Relaxed structures from a DFT study of interstitial Si in ScAl7N8 (Cm)

They can include metastable forms and reference structures, such as a clean host or a free molecule. Learned potentials proposed many of the starting structures, and made any amorphous part.

A periodic cell (Al56N64Sc8Si, charge +3, atomic moments summing to 0.7 μB), relaxed in r2SCAN:
129
Lattice="-10.0372 -6.3218 -0.0035 10.0372 -6.3218 0.0035 0.0141 -6.3218 10.9645" pbc="T T T"
N -2.957 -9.505 0.008
Al 0.045 -9.492 0.001
N 1.981 -9.509 0.021
N -8.232 -6.38 0.043
N -3.04 -6.362 -0.002
Al -4.944 -6.331 0.018
Sc 0.031 -6.333 0.02
N 2.108 -6.319 0.01
Al 5.021 -6.339 0.022
N 6.946 -6.307 0.008
Sc -4.97 -3.191 0.017
N -2.799 -3.161 0.031
Sc 4.948 -3.173 0.021
Si -0.047 -12.536 0.073
Al -0.908 -3.259 0.092
Al -2.523 -11.061 0.934
N -0.543 -11.127 0.886
Al -2.465 -7.958 0.949
N -0.594 -1.407 0.874
Al 2.522 -11.069 0.962
N -0.572 -8.036 0.977
Al 2.568 -7.908 0.952
N 4.463 -7.856 0.984
N -5.475 -7.754 1.047
Al 7.47 -7.775 0.998
N -5.633 -4.862 0.97
N 4.514 -4.882 1.028
Al 2.648 -4.778 0.969
Al -7.275 -7.849 1.126
Al -2.574 -4.894 1.052
N -0.715 -4.752 1.065
Al 0.043 -11.087 2.747
Al -9.991 -7.894 2.732
Al 0.04 -7.932 2.741
N 1.947 -4.731 2.742
Al -4.949 -11.104 2.774
N -3.037 -11.098 2.759
N 1.939 -11.07 2.757
N -8.093 -7.931 2.778
Al -4.918 -7.889 2.807
N -3.03 -7.898 2.778
N 1.948 -7.925 2.754
Al 5.029 -7.895 2.771
N 6.948 -7.886 2.776
Al -5.043 -4.78 2.775
N -3.143 -4.779 2.805
Al 0.046 -4.729 2.755
N -0.609 -9.522 3.5
N -0.634 -3.137 3.48
Al -2.49 -9.504 3.641
Al 7.514 -9.492 3.644
N -5.663 -6.346 3.561
Al 2.516 -6.333 3.643
N 4.395 -6.333 3.563
Al -2.425 -12.651 3.683
N -0.509 -12.656 3.662
Al 2.505 -12.652 3.679
Al -7.44 -9.51 3.677
N -5.52 -9.498 3.669
Al 2.574 -9.488 3.664
N 4.488 -9.492 3.675
Al -2.425 -6.333 3.683
N -0.507 -6.322 3.668
N -2.938 -12.662 5.489
Al 0.052 -12.659 5.52
N 1.995 -12.665 5.512
N -7.987 -9.506 5.484
Al -4.976 -9.509 5.519
N -3.014 -9.505 5.499
Sc -0.014 -9.501 5.453
N 2.055 -9.504 5.487
Al 5.071 -9.501 5.521
N 7.039 -9.498 5.508
Sc -5.022 -6.34 5.483
N -2.952 -6.321 5.485
Al 0.06 -6.314 5.493
N 1.995 -6.344 5.511
Sc 5.02 -6.341 5.493
Sc -0.024 -3.182 5.465
Al 2.558 -14.266 6.433
Al -2.43 -14.222 6.427
Al -7.486 -11.063 6.427
Al -2.453 -11.103 6.42
Al 2.572 -11.076 6.406
Al 7.608 -11.097 6.435
Al -2.497 -7.89 6.39
Al 2.559 -7.942 6.412
N -0.615 -7.79 6.419
N -0.548 -14.151 6.474
N -0.565 -11.163 6.477
N -5.606 -10.99 6.481
N 4.456 -10.99 6.474
N -5.59 -8.022 6.476
N 4.434 -8.014 6.489
N -0.543 -4.87 6.527
Al -0.071 -7.864 8.111
Al -4.91 -14.241 8.212
N -3.025 -14.231 8.235
Al 0.057 -14.215 8.237
Al -5.001 -11.074 8.23
N -3.093 -11.084 8.233
Al 0.068 -11.09 8.226
N 1.979 -11.1 8.233
Al 5.158 -11.107 8.2
Al -4.988 -7.923 8.227
N -3.053 -7.892 8.23
N 1.966 -14.234 8.252
Al -9.974 -11.065 8.278
N -8.077 -11.094 8.261
N 7.054 -11.093 8.25
N 1.907 -7.962 8.287
Al 2.8 -9.613 8.981
Al -2.515 -9.495 9.018
N 4.603 -9.523 8.966
Al 2.544 -15.811 9.14
Al -2.462 -12.656 9.121
Al 2.608 -12.673 9.141
N 4.521 -12.654 9.138
Al -7.452 -12.638 9.122
N -0.581 -12.634 9.051
N -5.594 -9.497 9.06
N -0.591 -9.456 9.11
Al -2.433 -15.81 9.151
N -0.509 -15.811 9.156
N -5.564 -12.679 9.173
Al 7.539 -12.653 9.179
N -0.504 -6.354 9.316
Sc 1.009 -8.374 10.301
N 2.538 -9.446 10.961

A periodic cell (Al28N32Sc4Si, charge -2), relaxed in r2SCAN:
65
Lattice="-5.0116 6.3218 5.4805 5.0116 6.3218 -5.4805 -5.0257 6.3218 -5.484" pbc="T T T"
Al 0.062 10.973 -8.122
N -0.623 9.401 -7.358
Al -2.515 9.376 -7.264
Al -2.443 12.597 -7.35
N -0.553 12.587 -7.324
N -3.195 9.439 -5.532
N 2.272 9.592 -5.515
Sc -4.921 12.591 -5.477
N -2.86 12.611 -5.512
Al -4.97 15.7 -5.462
N -3.059 15.773 -5.508
Al -0.559 6.462 -5.375
N 1.06 7.341 -5.378
Sc 0.149 9.243 -5.449
Al -2.407 10.937 -4.695
N -0.53 11.064 -4.604
Al -2.387 14.237 -4.648
Al -2.802 7.908 -4.487
N -5.589 7.964 -4.479
Al 2.534 8.012 -4.504
N -5.562 10.985 -4.463
N -5.54 14.214 -4.469
N -5.44 17.139 -4.408
N -1.024 7.963 -4.302
N -3.006 10.905 -2.941
N -3.017 14.213 -2.853
Al -0.018 7.859 -2.753
Al 0.079 10.989 -2.842
N -3.087 4.689 -2.672
Al 0.004 4.739 -2.742
Al -5.047 7.892 -2.677
N 1.936 7.883 -2.684
Al -4.934 11.06 -2.692
Al -4.951 14.154 -2.68
N 1.936 4.641 -2.637
N -3.196 7.859 -2.624
Al -2.293 12.551 -2.28
N -0.439 12.616 -2.15
Al -2.403 3.111 -1.857
N -0.517 3.114 -1.885
N -0.613 6.295 -1.905
Al -2.398 9.425 -1.859
N -5.626 9.489 -1.904
Al -7.593 12.595 -1.868
N -5.711 12.61 -1.866
Al -2.51 6.287 -1.821
Al -7.503 9.478 -1.832
N -0.492 9.469 -1.818
Si -3.13 12.204 -0.233
Sc -0.286 12.545 -0.059
Al -0.08 3.158 -0.002
Al -4.974 6.302 0
N -3.027 6.278 0.019
N -2.767 9.303 0
Sc -4.841 9.717 -0.017
N -8.076 12.612 -0.022
Al -2.399 4.757 0.943
Al -2.39 7.787 0.935
N -5.521 7.889 0.867
Al -7.648 11.034 0.961
N -5.799 11.183 1.065
Al -2.27 10.717 1.156
Al -4.918 7.909 2.631
N -3.063 4.683 2.712
N -3.046 7.869 2.709

A periodic cell (Al56N64Sc8Si, charge -2), relaxed in r2SCAN:
129
Lattice="-10.0372 -6.3218 -0.0035 10.0372 -6.3218 0.0035 0.0141 -6.3218 10.9645" pbc="T T T"
Sc -0.008 -12.641 0.029
N -2.939 -9.477 0.014
Al 0.027 -9.466 0.046
Al -5.006 -6.334 0.004
N -3.044 -6.325 0.004
Al 5.061 -6.335 0.016
N 7.008 -6.323 0.042
Al 0.004 -3.179 0.047
N 1.947 -3.175 0.031
Al 2.573 -7.953 0.81
Al 2.531 -11.088 0.923
Al -7.511 -7.895 0.929
N 4.46 -7.853 0.914
Al 7.59 -7.929 0.941
N 4.441 -4.832 0.94
Al -2.463 -4.736 0.949
Al 2.553 -4.748 0.881
Al -2.439 -11.041 0.951
N -0.566 -10.954 1.011
N -0.586 -7.984 1.014
Al -2.458 -7.915 0.951
N -5.627 -7.819 0.959
N -5.624 -4.849 0.955
N -0.589 -4.664 1.013
N -0.576 -1.685 1.003
N 1.979 -8.012 2.543
Al -4.913 -11.059 2.689
N 1.933 -11.065 2.735
N -3.025 -11.047 2.75
N -8.111 -7.924 2.73
Al -5.019 -7.905 2.716
N -3.126 -7.907 2.735
Al 5.126 -7.935 2.671
N 7.009 -7.919 2.737
Al -5.024 -4.762 2.712
N -3.135 -4.741 2.728
N 1.967 -4.73 2.652
Al 0.022 -11.027 2.788
Al 0.069 -7.872 2.796
Al 0.047 -4.761 2.81
Al 0.013 -1.618 2.785
Al 2.713 -6.384 3.227
N 4.569 -6.34 3.369
N -5.663 -6.334 3.51
Al 2.485 -12.657 3.626
Al -7.455 -9.5 3.63
N -5.539 -9.503 3.607
Al 2.594 -9.486 3.618
N 4.495 -9.483 3.609
N -0.594 -9.447 3.599
Al -2.53 -6.322 3.585
N -0.689 -6.319 3.606
N -0.616 -3.186 3.589
Al -2.475 -12.648 3.675
N -0.538 -12.641 3.665
Al -2.486 -9.461 3.666
Al 7.539 -9.503 3.658
Si 1.845 -6.72 5.262
N -7.829 -9.32 5.437
Sc 4.76 -6.378 5.439
Sc -5.011 -6.347 5.437
N -3.033 -12.638 5.474
Al 0.014 -12.627 5.513
N 1.984 -12.649 5.482
N 2.23 -9.639 5.474
Al -5.05 -9.492 5.479
N -3.105 -9.479 5.484
Al 5.004 -9.515 5.468
N 6.897 -9.454 5.453
Sc 0.152 -9.243 5.502
N -2.94 -6.302 5.472
Sc 0.092 -3.33 5.531
Al -0.579 -6.142 5.604
N 1.024 -5.25 5.552
Al -2.486 -14.21 6.384
Al 2.578 -14.181 6.417
N -0.59 -14.144 6.435
Al -2.475 -11.073 6.378
N -0.566 -11.065 6.416
Al 2.583 -11.143 6.423
Al -7.537 -10.919 6.429
N -5.634 -10.962 6.453
N 4.49 -11.034 6.488
Al 7.288 -10.973 6.514
N 4.54 -8.104 6.539
N -5.561 -7.969 6.478
Al -2.587 -7.929 6.468
N -0.769 -7.756 6.576
Al 2.698 -8.211 6.66
N -1 -4.637 6.703
N -3.047 -14.25 8.249
Al 0.004 -14.208 8.196
N 1.93 -14.216 8.217
Al -4.988 -11.063 8.183
Al 0.019 -11.068 8.186
N 1.946 -11.099 8.232
Al 10.009 -11.064 8.247
N -3.077 -11.05 8.216
Al -5.016 -7.927 8.246
Al -4.934 -14.268 8.257
N -8.136 -11.071 8.257
Al 4.975 -11.065 8.285
N -3.132 -7.92 8.295
Al -0.01 -7.87 8.257
N 6.829 -11.043 8.367
N 1.9 -7.964 8.354
N -0.617 -12.628 9.011
N -5.666 -9.509 8.996
Al 2.487 -15.824 9.096
Al -7.471 -12.652 9.108
N -5.539 -12.657 9.12
Al 2.553 -12.67 9.131
Al -2.495 -12.64 9.105
Al 7.511 -12.636 9.146
Al -2.437 -9.495 9.134
N 4.344 -9.485 9.051
N -0.641 -6.312 9.079
Al -2.421 -15.81 9.152
N -0.519 -15.775 9.188
N 4.454 -12.671 9.16
N -0.531 -9.495 9.157
Al 2.474 -9.526 9.19
Sc -4.987 -15.803 10.946
N 1.985 -15.844 10.921
N -7.966 -12.654 10.944
N 2.07 -12.658 10.937
Sc -4.992 -9.528 10.909
Sc -0.007 -12.651 10.963
N -2.927 -9.498 10.959

A periodic cell (Al28N32Sc4Si, charge -2), relaxed in r2SCAN:
65
Lattice="-5.0116 6.3218 5.4805 5.0116 6.3218 -5.4805 -5.0257 6.3218 -5.484" pbc="T T T"
Al 0.019 11.018 -8.202
N -0.603 9.458 -7.365
Al -2.496 9.426 -7.252
N -0.518 12.627 -7.285
Al -2.42 12.653 -7.259
Sc 0.065 9.477 -5.452
N 2.122 9.461 -5.518
N 1.948 6.314 -5.447
Al 0.047 6.352 -5.409
Al -5 9.462 -5.436
N -3.06 9.481 -5.419
N -2.885 12.545 -5.425
Sc -4.944 12.759 -5.407
Si -3.218 15.721 -5.388
Sc -5.014 18.86 -5.425
N -3.002 6.495 -5.337
Al 2.571 7.874 -4.585
N -5.604 7.941 -4.534
Al -2.448 7.973 -4.475
N -5.584 11.008 -4.533
Al -2.463 11.009 -4.515
N -0.608 11.118 -4.503
N -0.569 7.85 -4.448
N -5.8 14.275 -4.381
N -5.849 17.34 -4.371
Al -2.268 13.953 -4.348
Al -4.932 7.823 -2.786
N 1.966 7.854 -2.797
Al -4.961 11.046 -2.758
N -3.06 7.88 -2.699
Al 0.044 7.929 -2.67
Al -0.009 11.038 -2.743
N -3.085 11.055 -2.723
Al -5.028 14.202 -2.689
N 1.939 4.728 -2.574
N -3.057 4.789 -2.636
Al 0.074 4.768 -2.576
N -3.09 14.135 -2.637
N -5.463 9.4 -2.11
Al -7.361 9.516 -2.122
Al -2.434 3.137 -1.876
N -0.711 9.495 -1.854
N -0.632 12.588 -1.883
N -0.521 3.13 -1.799
Al -2.473 6.357 -1.772
N -0.59 6.365 -1.833
Al -2.608 9.47 -1.802
N -5.523 12.596 -1.775
Al -2.514 12.578 -1.765
Al -7.435 12.357 -1.638
N -7.13 10.622 -0.655
Al -4.956 6.272 0.03
N -3.055 6.313 0.009
Sc -5.366 9.526 -0.007
N -3.021 9.472 0.053
Al -0.524 9.496 0.078
Al -2.437 4.747 0.851
Al -2.645 7.862 1.048
Al -2.678 11.061 1.045
N -5.425 7.715 1.081
Al -7.322 11.321 1.068
N -5.419 11.261 1.171
N -3.148 4.723 2.547
Al -4.912 7.831 2.855
N -3.054 7.807 2.904

A periodic cell (Al56N64Sc8Si, charge -2), relaxed in r2SCAN:
129
Lattice="-10.0372 -6.3218 -0.0035 10.0372 -6.3218 0.0035 0.0141 -6.3218 10.9645" pbc="T T T"
Al -0.028 -9.463 0.03
N 1.938 -9.458 0.019
N 2.087 -6.425 0.02
Al -4.989 -6.298 0.034
N -3.07 -6.303 0
Sc 0.012 -6.253 0.017
Sc 9.962 -6.314 0.036
Al -0.501 -3.115 0.007
N -8.095 -6.123 0.111
Si 1.792 -3.222 0.051
Al -2.58 -10.999 0.92
Al -2.555 -7.923 0.927
Al 2.541 -7.94 0.947
Al 2.515 -10.978 0.977
N -0.679 -10.932 0.991
N -0.639 -7.956 0.968
N 4.439 -7.833 0.989
Al 7.435 -7.848 0.984
Al -7.375 -7.617 1.036
N 4.553 -4.907 1.032
N -5.619 -4.785 0.999
Al -2.565 -4.763 0.976
N -0.733 -4.671 1.044
N -5.482 -7.681 1.128
Al 2.707 -4.993 1.086
N -0.787 -1.587 1.062
Al -0.014 -11.033 2.735
Al -0.011 -7.908 2.728
Al 0.016 -4.71 2.739
Al 0.026 -1.587 2.729
Al -4.963 -11.081 2.774
N -3.076 -11.072 2.783
Al 5.008 -11.071 2.771
N 1.907 -11.019 2.781
Al -4.953 -7.865 2.826
N -3.059 -7.881 2.796
N 1.915 -7.92 2.752
Al 5.004 -7.878 2.766
N 6.891 -7.876 2.8
N -8.111 -7.843 2.828
N 1.919 -4.787 2.818
N -3.134 -4.748 2.785
N -0.637 -3.148 3.545
Al -7.478 -9.474 3.621
N -0.637 -9.469 3.556
Al 7.512 -9.473 3.642
N -5.675 -6.292 3.588
N 4.358 -6.319 3.559
Al -2.441 -12.637 3.66
N -0.539 -12.632 3.669
Al 2.479 -12.606 3.686
N -5.553 -9.485 3.672
Al -2.514 -9.479 3.656
Al 2.556 -9.475 3.65
N 4.466 -9.471 3.663
Al -2.442 -6.31 3.661
N -0.54 -6.308 3.657
Al 2.477 -6.343 3.674
N 2.067 -9.497 5.444
N 1.953 -12.653 5.507
N -2.948 -12.647 5.481
Al 0.014 -12.637 5.515
N -7.986 -9.502 5.475
Al -5.036 -9.505 5.52
N -3.078 -9.494 5.5
Sc -0.005 -9.483 5.487
Al 5.048 -9.488 5.5
N 7.008 -9.484 5.501
Sc 10.031 -9.483 5.483
Sc -5.022 -6.351 5.483
N -2.959 -6.312 5.473
Al 0.01 -6.329 5.5
N 1.95 -6.323 5.476
Sc 5.019 -6.315 5.476
Al 2.543 -7.9 6.332
Al 2.511 -14.252 6.431
Al -2.455 -14.21 6.424
Al -2.485 -11.079 6.43
Al 2.555 -11.074 6.368
Al 7.59 -11.083 6.423
N 4.438 -10.999 6.412
N 4.433 -7.986 6.43
Al -2.51 -7.893 6.407
N -0.655 -7.811 6.421
N -0.578 -14.13 6.477
N -0.608 -11.152 6.472
Al -7.532 -11.08 6.456
N -5.647 -10.991 6.471
N -5.648 -8.016 6.467
N -0.571 -4.839 6.471
N 1.834 -7.908 8.006
N 1.943 -11.099 8.133
N -3.049 -14.221 8.219
N 1.921 -14.225 8.25
Al -5.062 -11.09 8.234
N -3.15 -11.077 8.216
Al 5.108 -11.12 8.165
N 6.995 -11.089 8.212
Al 0.033 -11.045 8.241
Al -5.052 -7.937 8.22
N -3.156 -7.904 8.206
Al -0.021 -7.905 8.177
Al 5.092 -7.927 8.198
Al 0.011 -14.209 8.253
N -8.106 -11.137 8.266
Al 0.038 -4.787 8.251
N 4.553 -9.559 8.834
Al 2.659 -9.434 8.815
N -0.622 -12.62 9.043
N -5.673 -9.504 9.029
N -0.706 -9.468 9.037
N -0.64 -6.357 9.028
Al 2.469 -15.853 9.13
N -0.563 -15.815 9.149
N 4.477 -12.659 9.125
Al 7.525 -12.666 9.111
Al -2.514 -12.634 9.124
Al 2.562 -12.621 9.142
Al -2.559 -9.488 9.056
Al -2.513 -15.814 9.159
N -5.54 -12.679 9.153
Al -7.468 -12.938 9.299
N 2.893 -8.316 10.275
N -3.088 -15.776 10.949
N 6.97 -12.63 10.947
Sc -5.009 -9.483 10.943
Sc 4.659 -9.412 10.921
Al 5.059 -12.657 10.963
N -2.92 -9.472 10.951

A periodic cell (Al28N32Sc4Si, charge -2), relaxed in r2SCAN:
65
Lattice="-5.0116 6.3218 5.4805 5.0116 6.3218 -5.4805 -5.0257 6.3218 -5.484" pbc="T T T"
Al 0.168 10.845 -8.38
N -0.648 9.42 -7.491
Al -2.519 9.553 -7.359
Al -2.862 12.663 -7.366
Al -2.517 15.781 -7.358
Si -0.651 12.671 -7.027
Al 0.029 6.344 -5.476
N 1.994 9.548 -5.478
Al -4.967 9.582 -5.467
N -3.013 9.575 -5.496
Sc -0.074 9.712 -5.549
Al -4.968 15.749 -5.466
N -3.013 15.758 -5.496
N -2.929 6.345 -5.444
N 1.97 6.345 -5.421
N -3.153 12.667 -5.435
Sc -5.009 6.344 -5.139
N -0.555 7.907 -4.624
Al -2.408 7.979 -4.606
N -5.697 8.181 -4.553
N -5.697 17.152 -4.554
Al 2.475 7.981 -4.534
N -5.595 11.022 -4.471
Al -2.506 11.158 -4.486
Al -2.506 14.174 -4.486
N -5.596 14.31 -4.469
N -0.64 11.174 -4.212
N -4.528 6.343 -2.917
Al -4.845 8.167 -2.897
N -2.905 4.5 -2.818
Al -0.129 4.724 -2.814
N 1.758 4.717 -2.784
Al -0.128 7.96 -2.812
N 1.759 7.969 -2.78
N -2.907 8.19 -2.818
Al -4.982 11.143 -2.718
N -3.089 11.14 -2.661
Al -4.983 14.194 -2.716
N -3.09 14.193 -2.661
Al 0.039 11.1 -2.528
N -0.744 6.342 -2.075
Al -2.753 6.344 -2.034
N -5.659 9.599 -2.012
Al -2.409 3.093 -1.78
N -0.527 3.195 -1.751
N -0.525 9.49 -1.75
Al -2.407 9.596 -1.781
Al -7.468 12.666 -1.787
N -5.57 12.668 -1.813
Al -2.449 12.666 -1.755
N -0.563 12.665 -1.702
Sc -0.217 6.345 -0.077
Sc -5.087 9.294 -0.07
N -3.019 9.461 0
N -2.927 6.343 0.083
Al -4.84 6.343 0.493
Al -7.419 11.032 0.874
Al -2.538 11.028 0.943
N -5.566 11.102 0.855
Al -2.441 4.725 0.986
Al -2.442 7.963 0.985
N -5.653 7.833 1.268
N -3.076 4.783 2.798
N -3.076 7.905 2.797
Al -4.972 7.908 2.952

A periodic cell (Al56N64Sc8Si, charge -2), relaxed in r2SCAN:
129
Lattice="-10.0372 -6.3218 -0.0035 10.0372 -6.3218 0.0035 0.0141 -6.3218 10.9645" pbc="T T T"
Sc -0.006 -12.644 0.046
Sc -5.04 -9.467 0.014
N -2.996 -9.513 0.001
Al 0.006 -9.533 0.016
N 1.966 -9.508 0.015
Sc 4.998 -9.499 0.017
N -7.981 -6.322 0.01
N -3.066 -6.322 0.05
Al 5.041 -6.322 0.044
N 6.98 -6.322 0.046
N -2.996 -3.132 0.002
Al 0.007 -3.113 0.017
N 1.966 -3.137 0.015
Al -5.011 -6.322 0.057
N 2.1 -6.322 0.053
Sc 0.019 -6.322 0.288
N -0.67 -8.138 0.936
N -0.669 -4.507 0.937
Al -2.504 -11.057 0.979
Al 2.519 -11.082 0.967
N -0.61 -11.003 1.014
Al -7.518 -7.884 0.963
Al -2.504 -7.949 0.958
Al 2.587 -7.929 0.953
Al 7.533 -7.909 0.983
N -5.655 -7.805 1
N 4.459 -7.821 0.985
N -5.655 -4.839 0.999
N 4.459 -4.823 0.985
Al -2.504 -4.696 0.958
Al 2.587 -4.715 0.953
N -0.609 -1.642 1.014
N 0.5 -6.323 2.51
Al 0.167 -8.148 2.604
Al 0.167 -4.497 2.605
Al 4.97 -11.053 2.75
N 2.094 -8.161 2.728
N -3.217 -7.952 2.714
Al -5.068 -7.913 2.746
N -3.217 -4.694 2.714
N 2.094 -4.483 2.729
Al 0.017 -14.178 2.773
N -3.136 -11.087 2.787
Al 0.017 -11.111 2.773
N 1.93 -11.102 2.787
N -8.107 -7.864 2.783
Al 4.974 -7.884 2.781
N 6.901 -7.88 2.79
Al 4.973 -4.76 2.782
N -0.655 -9.59 3.511
Al 2.257 -6.322 3.511
N 4.275 -6.322 3.533
N -0.656 -3.055 3.51
Al -2.528 -9.475 3.632
Al 7.509 -9.493 3.635
N -5.641 -6.322 3.563
Al -2.827 -6.323 3.633
Al -2.483 -12.644 3.69
N -0.56 -12.644 3.709
Al 2.504 -12.644 3.678
Al 2.61 -9.571 3.731
N -5.535 -9.457 3.735
N 4.503 -9.509 3.738
Al -7.428 -9.396 3.728
Si -0.605 -6.322 3.899
Sc -0.063 -9.351 5.449
Sc -0.064 -3.294 5.449
N -2.994 -12.644 5.514
Al 0.021 -12.644 5.548
N 1.996 -12.644 5.539
N -8.01 -9.481 5.526
Al -4.949 -9.463 5.55
N -3 -9.459 5.522
N 2.028 -9.485 5.53
N 7.038 -9.507 5.526
Sc 4.919 -6.322 5.462
Sc 4.893 -12.644 5.552
Al 5.089 -9.503 5.553
N -3.103 -6.323 5.56
N 2.116 -6.322 5.603
Al 0.214 -6.323 5.945
Al -2.452 -14.212 6.443
Al -2.452 -11.077 6.443
Al 2.505 -14.256 6.479
N -0.561 -14.165 6.488
N -0.561 -11.123 6.488
Al 7.559 -11.112 6.478
Al -7.438 -11.02 6.463
Al 2.505 -11.032 6.479
N -5.56 -10.949 6.501
N 4.394 -10.946 6.525
N -5.643 -8.02 6.521
N 4.478 -8.017 6.504
Al -2.478 -7.855 6.474
Al 2.6 -7.945 6.467
N -0.619 -7.822 6.685
N -0.619 -4.824 6.684
Al -4.958 -14.239 8.254
N -3.053 -14.235 8.269
Al 0.015 -14.193 8.284
N 1.927 -14.213 8.286
Al 5.032 -14.24 8.269
N -8.088 -11.079 8.273
N -3.053 -11.053 8.269
Al 0.015 -11.095 8.284
N 1.927 -11.075 8.286
N 6.931 -11.056 8.285
Al -4.958 -11.048 8.254
Al 5.033 -11.047 8.268
N -3.107 -7.91 8.282
N 1.95 -7.887 8.277
Al 0.037 -17.381 8.358
Al 0.036 -7.908 8.358
N -5.646 -9.493 9.047
N 4.391 -9.473 9.05
Al 2.513 -15.808 9.148
N -0.584 -12.644 9.148
Al 2.513 -9.479 9.148
N -0.63 -6.322 9.113
Al -2.442 -15.816 9.163
N -0.534 -15.801 9.182
Al -7.442 -12.644 9.163
N -5.528 -12.644 9.163
Al -2.46 -12.644 9.18
Al 2.55 -12.644 9.192
N 4.475 -12.644 9.168
Al 7.52 -12.644 9.168
Al -2.443 -9.472 9.163
N -0.535 -9.487 9.183

A periodic cell (Al28N32Sc4Si, charge -1, atomic moments summing to 0.5 μB), relaxed in r2SCAN:
65
Lattice="-5.0116 6.3218 5.4805 5.0116 6.3218 -5.4805 -5.0257 6.3218 -5.484" pbc="T T T"
Al 0.083 10.995 -8.121
N -0.641 9.428 -7.381
Al -2.441 12.608 -7.352
N -0.532 12.615 -7.299
Al 2.576 9.264 -7.173
Al -2.519 9.413 -7.247
N 2.788 7.311 -6.062
N -2.968 6.307 -5.453
Sc 4.676 6.353 -5.501
Sc -4.968 12.636 -5.474
N -2.907 12.628 -5.521
Al -4.969 15.747 -5.473
N -3.074 15.78 -5.512
Al -0.638 6.306 -5.422
Sc -0.005 9.393 -5.44
Al -4.958 9.515 -5.432
N -3.063 9.48 -5.444
N 2.032 9.641 -5.381
Al -2.454 11.047 -4.582
Al -2.446 14.238 -4.649
Al -2.665 7.905 -4.451
N -5.587 10.999 -4.471
N -0.592 11.113 -4.537
N -5.625 14.279 -4.515
N -0.805 7.856 -4.399
N -5.426 8.088 -4.353
Al 2.74 8.208 -4.435
N -5.432 17.197 -4.42
N -3.135 14.239 -2.932
N -3.055 11.05 -2.759
Al 0.08 10.994 -2.795
Al -5.026 14.2 -2.757
Al -0.021 4.707 -2.7
Al 0.018 7.852 -2.742
N 1.963 7.914 -2.709
Al -4.99 11.081 -2.694
N -3.072 4.649 -2.595
N 1.921 4.646 -2.627
Al -4.946 7.925 -2.607
N -3.08 7.891 -2.604
Al -2.327 12.716 -2.174
N -0.452 12.582 -2.109
N -0.6 6.295 -1.907
N -5.622 9.513 -1.866
N -5.718 12.648 -1.882
N -0.521 3.098 -1.778
Al -2.491 6.269 -1.793
Al -7.504 9.503 -1.809
Al -2.412 9.481 -1.791
N -0.51 9.464 -1.824
Al -7.618 12.627 -1.843
Al -4.993 6.305 0.028
N -3.052 6.316 0.04
N -2.881 9.381 0.034
Sc -4.953 9.585 0.053
Si -3.302 12.467 0.133
N -5.579 7.842 0.935
Al -2.457 7.842 0.947
Al -2.442 4.808 0.976
Al -7.685 11 1.028
N -5.821 11.078 1.096
Al -2.261 10.742 1.158
Al -4.947 7.897 2.701
N -3.076 7.896 2.743
N -3.059 4.713 2.751
